Relaxed structures from a DFT study of these cases:
- Al on In's site with added H near the interface of amorphous HfO2 on amorphous In2O3
- Al on In's site near the interface of amorphous HfO2 on amorphous In2O3

They can include metastable forms and reference structures, such as a clean host or a free molecule. Learned potentials proposed many of the starting structures, and made any amorphous part.

A periodic cell (AlHHf40In51O158, charge +3), relaxed in r2SCAN:
251
Lattice="11 0 0 0 11 0 0 0 26.2338" pbc="T T T"
O 10.9 9.507 0.035
Hf 5.441 5.501 0.212
Hf 7.731 8.233 0.227
O 5.865 9.499 0.244
O 9.525 7.195 0.275
O 10.982 4.59 0.407
In 9.839 0.252 0.59
O 1.103 0.829 0.575
O 3.832 6.536 0.627
O 7.739 0.902 0.721
In 1.75 5.748 0.662
O 2.728 3.709 0.993
O 2.827 9.649 1.171
In 5.756 0.365 1.38
In 0.777 2.914 1.39
In 4.421 8.348 1.518
O 3.797 1.28 1.585
O 8.674 9.406 1.706
O 9.934 1.991 1.861
O 6.582 7.429 1.861
In 10.646 8.378 1.948
In 7.954 2.829 1.987
O 5.573 4.677 2.013
O 1.382 7.261 2.195
In 2.158 0.148 2.471
O 6.112 2.057 2.643
In 4.21 3.091 2.655
O 0.981 4.747 2.906
O 8.243 4.619 3.141
O 0.205 10.2 3.132
O 5.643 10.127 3.192
O 1.374 1.941 3.29
In 6.503 5.907 3.417
In 7.449 8.98 3.35
O 4.237 7.469 3.477
In 10.14 5.37 3.645
O 9.771 7.467 3.741
In 2.359 6.423 3.815
In 10.324 1.357 3.866
O 8.282 1.822 4.044
O 3.485 4.472 4.163
In 6.351 0.846 4.513
O 2.689 10.493 4.504
O 4.331 1.912 4.605
In 1.556 3.576 4.647
O 6.99 7.475 4.737
O 10.404 3.4 4.791
In 4.23 8.979 4.935
O 7.839 10.23 4.998
In 0.814 9.57 5.083
In 8.266 3.522 5.341
O 6.378 4.852 5.312
O 2.256 8.007 5.386
O 1.231 5.561 5.56
O 10.731 0.454 5.699
O 9.146 5.473 5.731
In 4.756 3.604 5.771
In 8.874 7.515 5.753
In 3.2 0.823 6.1
O 5.1 10.6 6.147
O 6.712 2.299 6.156
O 1.845 2.547 6.453
O 10.337 8.85 6.499
In 9.01 10.59 6.623
O 4.642 7.84 6.846
In 6.06 6.216 6.893
In 10.72 4.846 6.981
In 2.594 6.623 7.019
O 4.187 5.126 7.193
O 4.225 2.261 7.44
In 0.325 1.544 7.524
O 9.631 3.018 7.469
O 7.436 7.777 7.452
O 1.888 10.839 7.549
In 6.031 1.323 7.828
In 5.798 9.316 7.827
O 1.523 4.952 8.14
O 7.451 10.746 8.079
O 10.162 6.465 8.252
O 10.167 10.998 8.39
In 2.917 3.51 8.469
O 7.199 5.166 8.612
In 0.345 9.122 8.556
O 1.789 7.613 8.677
O 4.703 10.901 8.954
In 8.389 6.964 9.169
In 8.633 3.378 9.327
O 1.442 2.119 9.356
In 2.605 0.286 9.532
O 6.621 2.274 9.599
In 0.683 5.979 9.75
O 9.542 8.733 9.755
O 6.147 8.614 9.915
O 10.3 4.373 10.023
In 8.758 10.732 9.97
In 5.946 4.351 10.135
H 2.984 7.425 10.108
O 3.96 4.001 10.169
O 1.264 9.951 10.358
O 9.319 1.729 10.647
O 6.756 9.773 10.631
In 5.497 0.62 10.776
In 0.289 2.902 11.08
O 3.22 7.378 11.06
O 3.548 0.954 11.304
O 7.674 4.075 11.316
O 5.511 6.013 11.333
O 7.924 7.037 11.301
Al 6.202 7.586 11.443
O 1.609 4.732 11.468
O 0.381 7.139 11.455
In 3.6 5.357 11.877
In 9.623 8.222 11.894
In 1.824 8.703 11.897
O 8.881 10.206 12.105
O 6.632 0.842 12.417
In 8.101 2.313 12.351
O 0.975 1.821 12.75
In 3.078 2.186 12.923
O 10.023 3.939 12.934
O 5.777 8.517 12.859
O 4.458 3.695 13.024
In 8.169 5.33 12.98
In 0.343 5.582 13.009
O 0.192 9.071 13.308
In 7.092 10.037 13.437
O 9.563 6.838 13.52
O 3.119 9.14 13.453
In 10.199 10.843 13.647
O 9.268 1.644 13.973
O 3.934 6.125 14.013
O 7.208 3.374 14.069
O 1.519 4.109 14.234
O 6.767 5.895 14.417
O 3.693 1.04 14.541
Hf 0.113 2.742 14.569
Hf 4.449 8.097 14.588
Hf 5.413 4.28 14.74
O 8.838 9.404 14.704
O 0.85 6.541 14.823
In 2.254 10.507 14.773
O 6.944 0.363 15.146
O 0.516 0.626 15.114
Hf 10.482 8.007 15.237
O 6.245 8.462 15.394
Hf 2.483 5.54 15.53
Hf 7.968 2.228 15.649
O 9.628 3.66 15.673
O 1.209 8.968 15.741
O 3.611 3.866 15.855
O 3.885 9.796 16.03
Hf 4.934 0.665 16.189
O 5.919 2.652 16.191
O 9.174 6.53 16.233
O 3.416 7.255 16.241
Hf 7.123 6.881 16.315
O 0.918 2.546 16.547
O 9.207 0.837 16.579
O 5.701 5.405 16.597
Hf 8.102 10.096 16.577
O 9.954 9.145 16.977
Hf 9.346 4.782 17.324
Hf 0.153 0.885 17.417
O 1.852 5.116 17.384
Hf 2.371 8.615 17.354
O 8.009 3.247 17.512
O 6.284 10.84 17.487
O 3.632 1.186 17.58
Hf 2.598 3.162 17.636
O 7.442 8.415 17.607
Hf 6.231 4.073 17.977
O 1.442 10.416 17.963
O 0.811 7.508 18.097
O 7.613 5.684 18.207
O 4.419 3.466 18.524
O 10.646 4.524 18.748
O 8.534 10.295 18.809
O 1.511 1.738 18.915
O 10.087 1.61 19.016
Hf 10.186 8.656 18.972
Hf 6.562 9.703 19.122
O 3.228 9.069 19.188
Hf 2.94 0.187 19.401
Hf 1.279 5.867 19.355
O 5.824 7.9 19.499
O 2.149 3.929 19.622
O 3.216 6.273 19.633
O 9.043 7.306 19.837
O 4.973 10.788 19.888
Hf 0.244 2.992 20.126
O 6.13 4.537 20.054
Hf 7.141 6.46 20.228
Hf 8.947 0.618 20.411
O 10.557 10.031 20.357
Hf 4.103 3.723 20.506
O 7.218 1.83 20.575
O 0.479 7.557 20.589
Hf 4.047 7.696 20.589
O 3.669 1.75 20.77
O 7.197 10.27 21.038
O 0.316 4.996 21.151
O 1.993 10.758 21.208
O 9.591 2.53 21.312
O 8.455 5.183 21.258
Hf 5.637 0.818 21.524
O 5.49 6.66 21.604
Hf 7.48 3.52 21.806
Hf 9.893 6.596 21.843
Hf 0.887 9.164 21.824
O 1.105 2.525 21.967
O 3.207 4.747 21.977
O 7.828 7.617 21.982
O 5.389 2.902 22.115
O 2.771 8.057 22.106
O 9.281 0.182 22.365
O 10.022 8.576 22.668
O 4.275 10.954 22.719
Hf 2.489 1.1 22.814
Hf 8.045 9.597 22.882
Hf 1.315 4.491 23.009
O 6.512 4.784 23.225
O 0.585 6.487 23.23
Hf 10.238 1.814 23.257
Hf 6.597 6.789 23.444
O 6.787 0.329 23.499
O 8.213 2.775 23.476
Hf 4.464 4.404 23.58
O 0.801 0.585 23.715
O 6.191 8.824 23.651
O 3.013 2.834 23.812
O 9.107 6.329 23.894
O 1.183 9.034 23.886
O 10.747 3.693 23.979
O 4.659 6.393 24.146
Hf 2.664 7.315 24.078
O 2.512 5.251 24.477
Hf 5.048 10.313 24.521
Hf 10.476 7.902 24.715
O 8.603 9.074 24.818
O 3.124 0.421 24.856
O 3.569 8.914 24.944
O 9.379 1.149 24.999
Hf 7.443 1.786 25.073
In 9.403 4.77 25.312
O 4.969 3.85 25.478
O 5.493 1.132 25.568
O 6.886 6.602 25.552
O 1.294 7.374 25.641
Hf 1.835 10.063 25.628
In 3.534 2.232 25.866
O 7.869 3.59 26.159

A periodic cell (AlHHf40In51O158, charge +3), relaxed in r2SCAN:
251
Lattice="11 0 0 0 11 0 0 0 26.2338" pbc="T T T"
O 10.908 9.527 0.021
Hf 5.41 5.492 0.183
O 9.538 7.226 0.316
Hf 7.751 8.228 0.28
O 5.855 9.509 0.266
O 10.96 4.594 0.41
O 1.122 0.874 0.536
In 9.824 0.25 0.626
O 3.805 6.536 0.603
O 7.741 0.911 0.738
In 1.72 5.758 0.747
O 2.745 3.732 0.974
O 2.815 9.729 1.129
In 0.79 2.914 1.33
In 5.774 0.388 1.411
In 4.361 8.371 1.431
O 3.833 1.327 1.599
O 8.697 9.466 1.722
O 9.944 2.01 1.851
O 6.64 7.503 1.911
In 7.978 2.879 1.998
O 5.607 4.726 1.998
In 10.681 8.447 1.953
O 1.437 7.379 2.172
In 2.177 0.213 2.45
O 6.151 2.097 2.649
In 4.261 3.142 2.665
O 1.046 4.867 2.855
O 8.308 4.707 3.041
O 0.23 10.295 3.102
O 1.405 2.029 3.241
O 5.687 10.227 3.272
In 6.59 5.941 3.397
O 4.249 7.585 3.402
In 7.463 9.052 3.38
In 10.175 5.434 3.599
O 9.848 7.543 3.733
In 2.409 6.534 3.79
In 10.362 1.459 3.866
O 8.323 1.946 4.08
O 3.559 4.555 4.143
O 2.727 10.629 4.495
In 6.417 0.945 4.576
O 4.418 2.014 4.64
In 1.633 3.667 4.587
O 10.478 3.506 4.745
O 7.067 7.505 4.738
In 4.264 9.11 4.851
O 7.891 10.306 5.048
In 0.85 9.687 5.052
O 6.475 4.898 5.311
O 2.272 8.129 5.325
In 8.348 3.589 5.443
O 1.334 5.653 5.514
O 10.772 0.561 5.688
O 9.216 5.575 5.685
In 8.969 7.626 5.726
In 4.83 3.698 5.803
In 3.286 0.924 6.12
O 6.802 2.326 6.246
O 5.137 10.707 6.179
O 1.948 2.64 6.384
O 10.408 8.979 6.489
O 4.695 7.942 6.636
In 9.052 10.682 6.678
In 6.152 6.382 6.831
In 10.827 4.998 6.911
In 2.694 6.74 6.944
O 4.283 5.244 7.174
O 9.738 3.2 7.423
O 7.517 8.026 7.383
In 0.417 1.718 7.462
O 4.288 2.353 7.516
O 1.973 10.953 7.578
In 5.826 9.432 7.773
In 6.123 1.496 8.023
O 1.621 5.049 8.087
O 10.265 6.579 8.192
O 10.276 0.21 8.339
O 7.508 10.839 8.277
In 3.054 3.683 8.522
O 7.29 5.441 8.534
In 0.521 9.292 8.492
O 1.908 7.734 8.602
O 4.819 0.017 9.085
In 8.5 7.187 9.06
H 4.331 7.805 9.079
O 1.538 2.28 9.333
In 8.769 3.624 9.299
O 5.263 7.976 9.304
O 6.859 2.731 9.471
In 2.67 0.463 9.552
O 9.718 8.954 9.63
In 0.812 6.104 9.674
In 8.961 10.995 9.956
O 4.095 4.393 10.144
O 10.424 4.539 10.089
In 6.089 4.658 10.097
O 1.401 10.044 10.364
O 9.445 1.945 10.639
O 7.967 7.418 11.048
In 5.351 0.402 11.08
In 0.378 2.943 11.094
Al 5.258 7.888 11.11
O 3.528 7.495 11.332
O 3.504 1.191 11.367
O 7.76 4.407 11.38
O 0.507 7.174 11.417
O 1.683 4.74 11.539
O 5.695 6.229 11.624
In 9.745 8.305 11.732
O 5.85 9.455 11.66
In 1.953 8.708 11.84
In 3.646 5.427 11.984
O 8.994 10.274 11.954
O 6.931 1.021 12.13
In 8.255 2.661 12.392
In 7.601 6.081 12.665
O 0.918 1.594 12.762
O 10.218 3.712 12.899
In 0.173 5.548 12.886
In 2.977 2.302 13.096
O 4.464 3.739 13.096
O 0.265 9.085 13.243
In 7.239 10.227 13.231
O 9.475 6.888 13.369
In 10.381 10.938 13.422
O 3.156 9.146 13.52
O 6.13 8.466 13.909
O 9.235 1.565 13.98
O 3.797 6.155 14.098
O 7.124 3.243 14.158
O 1.628 3.883 14.204
O 6.687 5.851 14.52
O 3.691 0.988 14.573
Hf 0.101 2.65 14.577
O 8.879 9.423 14.606
O 0.736 6.376 14.747
Hf 5.433 4.176 14.823
Hf 4.241 8.056 14.772
In 2.221 10.479 14.829
O 6.909 0.285 15.092
Hf 10.445 7.982 15.132
O 0.486 0.557 15.174
O 6.305 8.402 15.392
Hf 2.391 5.425 15.518
Hf 7.958 2.122 15.643
O 9.636 3.555 15.665
O 1.204 8.843 15.718
O 3.598 3.81 15.912
O 3.839 9.699 16.123
Hf 4.928 0.627 16.219
O 9.168 6.395 16.193
O 5.901 2.534 16.285
Hf 7.175 6.683 16.395
O 3.328 7.128 16.376
Hf 8.107 10.007 16.49
O 9.19 0.729 16.605
O 0.91 2.499 16.594
O 5.713 5.266 16.694
O 9.865 8.942 16.926
Hf 9.388 4.665 17.316
Hf 0.126 0.847 17.432
O 1.773 5.03 17.388
Hf 2.292 8.538 17.425
O 8.04 3.153 17.514
O 7.261 8.352 17.494
O 6.308 10.802 17.463
O 3.582 1.097 17.591
Hf 2.59 3.101 17.669
O 1.338 10.323 17.993
Hf 6.268 3.941 18.051
O 0.765 7.423 18.132
O 7.661 5.584 18.23
O 4.431 3.351 18.559
O 10.632 4.442 18.794
O 8.537 10.164 18.789
O 10.059 1.556 19.029
O 1.496 1.664 18.955
Hf 10.166 8.604 18.973
Hf 6.547 9.652 19.096
O 3.19 9.025 19.228
Hf 2.92 0.129 19.429
Hf 1.261 5.792 19.38
O 5.821 7.853 19.523
O 2.155 3.867 19.636
O 3.19 6.245 19.622
O 8.991 7.292 19.82
O 4.974 10.746 19.871
O 6.128 4.484 20.089
Hf 0.235 2.921 20.152
Hf 7.128 6.413 20.271
Hf 8.944 0.538 20.414
O 10.537 9.977 20.374
Hf 4.107 3.641 20.527
O 7.217 1.783 20.562
O 0.443 7.494 20.608
Hf 4.038 7.635 20.613
O 3.654 1.676 20.804
O 7.202 10.219 21.023
O 0.323 4.934 21.171
O 1.972 10.704 21.236
O 9.587 2.461 21.328
O 8.469 5.129 21.262
Hf 5.649 0.755 21.53
O 5.482 6.62 21.637
Hf 7.491 3.465 21.812
Hf 0.875 9.102 21.834
Hf 9.889 6.547 21.869
O 1.099 2.459 21.988
O 3.215 4.705 21.96
O 7.829 7.559 22
O 5.398 2.84 22.125
O 2.755 7.99 22.125
O 9.282 0.131 22.376
O 10.013 8.53 22.684
O 4.277 10.886 22.711
Hf 2.509 1.06 22.822
Hf 8.04 9.553 22.895
Hf 1.325 4.444 23.018
O 6.522 4.751 23.217
O 0.549 6.428 23.248
Hf 10.246 1.755 23.275
O 6.783 0.294 23.483
O 8.232 2.744 23.487
Hf 6.621 6.751 23.491
Hf 4.467 4.386 23.57
O 6.188 8.787 23.657
O 0.829 0.538 23.773
O 3.011 2.816 23.803
O 9.074 6.295 23.922
O 1.178 8.988 23.894
O 10.764 3.634 23.994
Hf 2.661 7.289 24.117
O 4.687 6.358 24.193
O 2.541 5.227 24.44
Hf 5.059 10.292 24.532
Hf 10.469 7.875 24.741
O 3.167 0.428 24.839
O 8.59 9.045 24.825
O 9.377 1.103 25.008
O 3.559 8.904 24.964
Hf 7.445 1.767 25.09
In 9.406 4.71 25.289
O 4.988 3.818 25.461
O 5.51 1.109 25.57
O 6.888 6.597 25.599
O 1.268 7.307 25.642
Hf 1.81 10.119 25.581
In 3.55 2.233 25.87
O 7.873 3.563 26.146

A periodic cell (AlHHf40In51O158, charge +3), relaxed in r2SCAN:
251
Lattice="11 0 0 0 11 0 0 0 26.2338" pbc="T T T"
O 10.889 9.529 0.011
Hf 7.725 8.176 0.227
Hf 5.527 5.545 0.269
O 9.53 7.211 0.302
O 5.843 9.521 0.267
O 10.946 4.593 0.403
O 3.833 6.497 0.532
O 1.065 0.875 0.57
In 1.763 5.707 0.612
In 9.831 0.266 0.657
O 7.731 0.911 0.756
O 2.7 3.711 0.995
O 2.777 9.722 1.137
In 5.729 0.395 1.396
In 0.741 2.929 1.383
In 4.307 8.34 1.374
O 3.784 1.321 1.599
O 6.455 7.257 1.62
O 8.664 9.409 1.674
O 9.895 2.029 1.916
In 10.723 8.391 1.892
In 7.919 2.907 2.013
O 5.574 4.67 2.053
O 1.488 7.29 2.087
In 2.125 0.209 2.461
O 6.103 2.077 2.65
In 4.207 3.131 2.67
O 0.958 4.795 2.876
O 0.2 10.243 3.07
O 8.19 4.731 3.156
O 1.341 2.006 3.297
In 7.497 9.275 3.34
O 5.631 10.25 3.271
In 6.349 6.066 3.42
O 4.292 7.529 3.388
In 10.121 5.441 3.576
O 9.977 7.545 3.726
In 2.382 6.501 3.756
In 10.287 1.514 3.951
O 8.249 2.019 4.093
O 3.504 4.571 4.137
O 7.089 7.668 4.498
O 2.695 10.623 4.514
In 6.346 1.012 4.594
In 1.586 3.665 4.607
O 4.36 2.054 4.653
In 4.255 9.107 4.83
O 10.412 3.528 4.883
In 0.788 9.642 5.017
O 7.879 10.455 5.025
O 2.256 8.116 5.246
In 8.165 3.764 5.296
O 6.335 5.1 5.375
O 1.297 5.664 5.513
In 8.885 7.651 5.613
O 10.738 0.545 5.721
O 9.17 5.624 5.67
In 4.763 3.756 5.818
In 3.229 0.938 6.131
O 6.714 2.487 6.24
O 5.123 10.754 6.203
O 1.891 2.658 6.411
O 10.346 8.951 6.476
O 4.612 7.976 6.658
In 9.012 10.654 6.706
In 10.763 4.944 6.834
In 2.625 6.779 6.92
In 6.003 6.397 7.097
O 4.146 5.259 7.209
O 7.514 8.006 7.205
In 0.369 1.749 7.52
O 4.23 2.384 7.511
O 1.945 10.986 7.621
O 9.801 3.242 7.674
In 5.722 9.449 7.839
In 6.082 1.517 7.964
O 1.491 5.067 8.108
O 7.486 10.878 8.273
O 10.227 0.223 8.375
O 1.609 7.75 8.439
In 2.97 3.717 8.52
O 9.813 6.112 8.474
In 0.484 9.452 8.492
O 7.18 5.334 8.633
O 4.795 0.023 9.121
In 8.187 7.379 9.103
O 5.904 7.918 9.245
O 1.53 2.261 9.363
In 9.004 4.136 9.423
In 2.711 0.465 9.597
In 0.631 6.244 9.566
O 9.7 8.907 9.604
O 6.439 2.454 9.767
In 8.908 0.089 9.993
O 4.021 4.457 10.112
In 6.033 4.503 10.184
O 1.416 10.049 10.384
O 9.451 2.061 10.604
O 10.65 4.674 10.59
Al 5.294 7.804 10.876
In 5.447 0.95 10.951
O 3.558 7.474 11.117
In 0.446 2.806 11.164
O 7.962 7.54 11.175
O 7.832 4.409 11.335
O 3.506 1.269 11.408
O 0.66 7.103 11.445
O 5.715 6.2 11.59
In 9.847 8.274 11.71
O 5.533 9.478 11.662
In 2.037 8.683 11.804
O 1.917 4.282 11.948
O 9.07 10.251 11.931
In 3.666 5.461 11.967
O 7.074 0.943 12.1
H 4.781 9.556 12.288
In 8.353 2.659 12.421
In 7.609 6.117 12.664
O 0.923 1.483 12.84
In 0.193 5.428 12.808
O 10.244 3.607 13.024
In 2.943 2.483 13.092
O 4.596 3.775 13.083
O 0.333 9.046 13.218
In 7.322 10.223 13.238
O 9.543 6.838 13.335
O 3.305 9.191 13.425
In 10.43 10.89 13.447
O 6.181 8.463 13.852
O 9.231 1.471 14.023
O 3.724 6.228 14.032
O 7.188 3.207 14.161
O 1.632 3.782 14.43
O 6.69 5.841 14.501
O 3.703 1.059 14.556
O 8.926 9.385 14.587
Hf 0.11 2.565 14.663
O 0.761 6.319 14.698
In 2.276 10.505 14.745
Hf 5.499 4.131 14.832
Hf 4.286 8.047 14.777
O 6.923 0.244 15.087
Hf 10.512 7.924 15.095
O 0.512 0.485 15.246
O 6.354 8.39 15.337
Hf 2.415 5.413 15.517
O 1.291 8.81 15.649
Hf 7.982 2.077 15.672
O 9.635 3.487 15.714
O 3.672 3.832 15.933
O 3.868 9.703 16.065
Hf 4.937 0.622 16.195
O 9.198 6.346 16.177
O 5.934 2.506 16.284
Hf 7.218 6.663 16.38
O 3.409 7.116 16.385
Hf 8.143 9.967 16.478
O 9.207 0.691 16.633
O 0.902 2.453 16.68
O 5.772 5.247 16.69
O 9.91 8.902 16.9
Hf 9.402 4.629 17.334
O 1.798 5.011 17.384
Hf 2.323 8.53 17.395
O 6.327 10.791 17.448
Hf 0.139 0.795 17.475
O 7.277 8.334 17.465
O 3.591 1.071 17.581
O 8.049 3.119 17.557
Hf 2.616 3.083 17.671
O 1.338 10.267 18.029
Hf 6.285 3.922 18.063
O 0.81 7.402 18.094
O 7.691 5.574 18.232
O 4.456 3.316 18.577
O 10.657 4.431 18.801
O 8.568 10.136 18.783
O 1.525 1.629 18.995
O 10.074 1.552 19.049
Hf 10.216 8.597 18.957
Hf 6.571 9.663 19.086
O 3.247 9.022 19.186
Hf 2.948 0.123 19.439
Hf 1.287 5.779 19.362
O 5.856 7.862 19.5
O 2.176 3.854 19.634
O 3.216 6.224 19.612
O 9.037 7.28 19.805
O 5.002 10.754 19.88
O 6.153 4.475 20.087
Hf 0.258 2.909 20.16
Hf 7.165 6.411 20.234
Hf 8.963 0.534 20.429
O 10.556 9.976 20.37
Hf 4.128 3.649 20.542
O 7.24 1.79 20.582
O 0.479 7.496 20.566
Hf 4.059 7.637 20.573
O 3.679 1.679 20.815
O 7.227 10.232 21.018
O 0.339 4.929 21.167
O 1.995 10.706 21.246
O 9.609 2.458 21.347
O 8.484 5.133 21.258
Hf 5.665 0.769 21.538
O 5.498 6.602 21.565
Hf 7.503 3.475 21.825
Hf 9.923 6.542 21.846
Hf 0.897 9.096 21.813
O 1.123 2.461 21.998
O 3.231 4.708 21.983
O 7.838 7.568 21.978
O 5.415 2.843 22.138
O 2.793 8.026 22.089
O 9.305 0.132 22.392
O 10.03 8.526 22.657
O 4.29 10.912 22.727
Hf 2.521 1.069 22.833
Hf 8.053 9.554 22.884
Hf 1.35 4.452 23.015
O 6.516 4.764 23.207
O 0.655 6.473 23.178
Hf 10.261 1.766 23.294
Hf 6.555 6.782 23.408
O 6.803 0.311 23.502
O 8.251 2.778 23.518
Hf 4.483 4.396 23.612
O 6.176 8.817 23.628
O 0.845 0.565 23.809
O 3.03 2.825 23.816
O 9.21 6.281 23.888
O 1.183 9.02 23.87
O 10.787 3.646 23.991
O 4.635 6.41 24.071
Hf 2.658 7.301 24.074
O 2.522 5.23 24.492
Hf 5.055 10.307 24.539
Hf 10.476 7.878 24.709
O 8.585 9.018 24.798
O 3.169 0.443 24.866
O 9.385 1.118 25.032
O 3.546 8.917 24.964
Hf 7.455 1.768 25.099
In 9.398 4.707 25.272
O 6.946 6.561 25.443
O 4.989 3.888 25.514
O 5.505 1.143 25.572
O 1.26 7.331 25.616
Hf 1.793 10.133 25.568
In 3.556 2.267 25.877
O 7.856 3.59 26.173

A periodic cell (AlHHf40In51O158, charge +3), relaxed in r2SCAN:
251
Lattice="11 0 0 0 11 0 0 0 26.2338" pbc="T T T"
O 10.891 9.514 0.026
Hf 5.555 5.518 0.312
O 9.528 7.184 0.302
Hf 7.722 8.16 0.251
O 5.838 9.488 0.281
O 10.961 4.59 0.456
O 3.859 6.471 0.545
In 9.831 0.248 0.643
O 1.081 0.859 0.56
In 1.78 5.712 0.666
O 7.742 0.887 0.752
O 2.728 3.701 0.992
O 2.798 9.726 1.122
In 5.75 0.364 1.413
In 0.779 2.902 1.369
In 4.295 8.317 1.401
O 3.813 1.308 1.608
O 6.496 7.208 1.653
O 8.672 9.371 1.702
O 9.923 2.003 1.892
In 10.738 8.38 1.914
In 7.949 2.876 2.037
O 5.608 4.627 2.081
O 1.538 7.337 2.105
In 2.156 0.193 2.462
O 6.136 2.039 2.669
In 4.234 3.098 2.704
O 1.064 4.84 2.89
O 8.262 4.702 3.107
O 0.22 10.245 3.083
O 1.398 2.003 3.272
O 5.656 10.216 3.281
In 6.498 5.962 3.437
O 4.279 7.538 3.396
In 7.496 9.206 3.368
In 10.174 5.377 3.575
In 2.397 6.499 3.794
O 10.053 7.496 3.75
In 10.338 1.466 3.91
O 8.298 1.983 4.11
O 3.563 4.536 4.18
O 7.166 7.583 4.523
O 2.722 10.603 4.508
In 6.388 0.976 4.607
In 1.635 3.647 4.625
O 4.404 2.012 4.68
O 10.482 3.485 4.773
In 4.268 9.082 4.844
In 0.835 9.636 5.03
O 7.897 10.408 5.031
O 2.277 8.099 5.317
In 8.307 3.638 5.434
O 6.436 5.016 5.403
O 1.366 5.629 5.565
In 8.988 7.587 5.632
O 10.759 0.519 5.699
O 9.236 5.552 5.668
In 4.835 3.714 5.842
In 3.272 0.897 6.144
O 5.138 10.691 6.21
O 6.753 2.399 6.266
O 1.935 2.614 6.419
O 10.421 8.938 6.496
O 4.667 7.915 6.636
In 9.041 10.611 6.695
In 10.818 4.992 6.919
In 2.689 6.742 6.98
In 6.086 6.377 7.059
O 7.594 7.996 7.186
O 4.241 5.209 7.264
O 9.741 3.185 7.447
In 0.392 1.689 7.47
O 4.268 2.329 7.546
O 1.96 10.93 7.608
In 5.774 9.391 7.819
In 6.105 1.472 8.022
O 1.576 5.034 8.139
O 10.175 6.525 8.248
O 7.499 10.831 8.272
O 10.264 0.165 8.355
In 3.019 3.664 8.533
In 0.487 9.278 8.505
O 7.32 5.367 8.613
O 1.857 7.702 8.65
In 8.376 7.258 9.006
O 4.792 10.988 9.112
O 5.921 7.845 9.188
In 8.744 3.626 9.284
O 1.506 2.259 9.354
O 6.847 2.678 9.508
In 2.651 0.451 9.575
In 0.702 6.068 9.699
O 9.642 8.918 9.655
H 3.121 7.541 10.033
In 8.928 10.999 9.954
In 6.061 4.593 10.149
O 4.073 4.326 10.182
O 10.354 4.517 10.18
O 1.344 10.047 10.377
O 9.421 1.934 10.653
Al 5.999 7.875 10.923
O 3.4 7.52 10.976
In 5.353 0.402 11.086
In 0.362 2.921 11.107
O 7.819 7.455 11.114
O 3.503 1.196 11.382
O 7.706 4.404 11.448
O 0.447 7.176 11.436
O 1.657 4.75 11.539
O 5.634 6.265 11.64
O 5.956 9.483 11.64
In 9.679 8.299 11.752
In 3.626 5.478 11.929
In 1.893 8.719 11.855
O 8.982 10.291 11.957
O 6.868 1.078 12.211
In 8.263 2.654 12.411
O 0.922 1.584 12.774
In 7.543 6.015 12.762
O 10.209 3.696 12.927
In 0.145 5.538 12.892
In 2.993 2.346 13.087
O 4.454 3.824 13.142
O 0.22 9.064 13.252
In 7.244 10.276 13.258
O 9.411 6.869 13.351
O 3.168 9.205 13.429
In 10.38 10.941 13.423
O 3.511 6.342 13.914
O 6.133 8.519 13.931
O 9.233 1.558 14
O 7.181 3.31 14.211
O 1.63 3.883 14.195
O 6.487 5.915 14.543
O 3.7 1.031 14.572
Hf 0.113 2.643 14.589
O 8.874 9.439 14.608
Hf 4.231 8.075 14.698
O 0.629 6.328 14.796
In 2.231 10.508 14.794
Hf 5.441 4.123 14.882
O 6.917 0.305 15.12
Hf 10.428 7.994 15.136
O 0.485 0.549 15.177
O 6.308 8.447 15.412
Hf 2.359 5.452 15.487
Hf 7.978 2.121 15.672
O 9.662 3.548 15.693
O 1.224 8.832 15.671
O 3.593 3.857 15.909
O 3.828 9.709 16.061
Hf 4.927 0.617 16.222
O 9.081 6.393 16.162
O 5.908 2.517 16.306
O 3.375 7.125 16.331
Hf 7.115 6.7 16.429
Hf 8.105 10.006 16.501
O 9.202 0.726 16.621
O 0.944 2.491 16.586
O 5.718 5.222 16.738
O 9.866 8.931 16.919
Hf 9.376 4.686 17.313
Hf 0.14 0.859 17.444
O 1.766 5.049 17.37
Hf 2.304 8.538 17.387
O 8.056 3.156 17.532
O 7.271 8.362 17.511
O 6.3 10.8 17.476
O 3.588 1.099 17.591
Hf 2.595 3.131 17.675
O 1.334 10.319 17.975
Hf 6.283 3.918 18.101
O 0.772 7.436 18.099
O 7.652 5.59 18.254
O 4.433 3.347 18.578
O 10.631 4.456 18.78
O 8.548 10.177 18.791
O 10.069 1.571 19.039
O 1.506 1.68 18.958
Hf 10.18 8.621 18.974
Hf 6.556 9.672 19.116
O 3.211 9.054 19.172
Hf 2.929 0.146 19.432
Hf 1.254 5.811 19.365
O 5.826 7.873 19.496
O 2.156 3.893 19.635
O 3.176 6.279 19.589
O 8.998 7.311 19.817
O 4.977 10.751 19.902
O 6.13 4.481 20.112
Hf 0.236 2.941 20.159
Hf 7.137 6.426 20.259
Hf 8.953 0.556 20.43
O 10.544 9.999 20.373
O 7.221 1.804 20.572
Hf 4.11 3.651 20.553
O 0.447 7.516 20.573
Hf 4.03 7.67 20.57
O 3.656 1.69 20.813
O 7.218 10.241 21.034
O 0.311 4.943 21.164
O 1.974 10.725 21.235
O 9.595 2.473 21.343
O 8.47 5.142 21.256
Hf 5.659 0.773 21.556
O 5.468 6.636 21.562
Hf 7.484 3.489 21.833
Hf 0.879 9.116 21.825
Hf 9.904 6.551 21.864
O 1.109 2.48 21.991
O 3.217 4.721 21.978
O 7.822 7.568 22.002
O 5.399 2.841 22.147
O 2.765 8.052 22.084
O 9.292 0.146 22.393
O 10.015 8.536 22.668
O 4.275 10.917 22.733
Hf 2.51 1.082 22.832
Hf 8.048 9.565 22.903
Hf 1.337 4.46 23.019
O 6.492 4.785 23.19
O 0.659 6.481 23.17
Hf 10.249 1.781 23.294
Hf 6.513 6.801 23.421
O 6.79 0.322 23.503
O 8.234 2.78 23.516
Hf 4.461 4.409 23.622
O 6.165 8.835 23.63
O 0.833 0.571 23.794
O 3.023 2.83 23.816
O 9.228 6.277 23.903
O 1.165 9.023 23.884
O 10.781 3.656 24.009
O 4.599 6.431 24.047
Hf 2.634 7.301 24.072
O 2.517 5.227 24.488
Hf 5.042 10.307 24.55
Hf 10.47 7.878 24.725
O 8.576 9.017 24.816
O 3.163 0.453 24.865
O 9.381 1.122 25.027
O 3.533 8.921 24.953
Hf 7.452 1.778 25.111
In 9.416 4.731 25.323
O 6.925 6.562 25.445
O 5.009 3.889 25.508
O 5.511 1.129 25.589
O 1.253 7.306 25.625
Hf 1.796 10.139 25.574
In 3.581 2.264 25.884
O 7.866 3.587 26.188
